Relaxed structures: Ta6W

In Ta6W, a fraction x of the Ta atoms was replaced by Nb. Every composition used one cell of 7 atoms with 6 of these sites, and the atoms and the lattice relaxed.

Ta5NbW (Cm), relaxed in PBEsol (GPAW):
{"group": "Cm", "cell": {"a": 10.312, "b": 3.253, "c": 7.311, "beta": 98.28}, "sites": [["Nb", "2a", 0.3569, 0.5, 0.5685], ["Ta", "2a", 0.069, 0.5, 0.7208], ["Ta", "2a", 0.1458, 0, 0.4323], ["Ta", "2a", 0.2077, 0.5, 0.1379], ["Ta", "2a", 0.2915, 0, 0.8582], ["Ta", "2a", 0.4294, 0, 0.2806], ["W", "2a", 0.4996, 0.5, 0.0017]]}

Ta3Nb3W (Cm), relaxed in PBEsol (GPAW):
{"group": "Cm", "cell": {"a": 10.287, "b": 3.248, "c": 7.309, "beta": 98.3}, "sites": [["Nb", "2a", 0.073, 0.5, 0.7217], ["Nb", "2a", 0.2897, 0, 0.8579], ["Nb", "2a", 0.4287, 0, 0.2802], ["Ta", "2a", 0.1412, 0, 0.4305], ["Ta", "2a", 0.2097, 0.5, 0.1405], ["Ta", "2a", 0.3589, 0.5, 0.5691], ["W", "2a", 0.4986, 0.5, 0.0002]]}

TaNb5W (Cm), relaxed in PBEsol (GPAW):
{"group": "Cm", "cell": {"a": 10.286, "b": 3.242, "c": 7.284, "beta": 98.19}, "sites": [["Nb", "2a", 0.0704, 0.5, 0.7194], ["Nb", "2a", 0.2102, 0.5, 0.1385], ["Nb", "2a", 0.2891, 0, 0.8581], ["Nb", "2a", 0.3591, 0.5, 0.5718], ["Nb", "2a", 0.428, 0, 0.2816], ["Ta", "2a", 0.1436, 0, 0.4286], ["W", "2a", 0.4998, 0.5, 0.002]]}
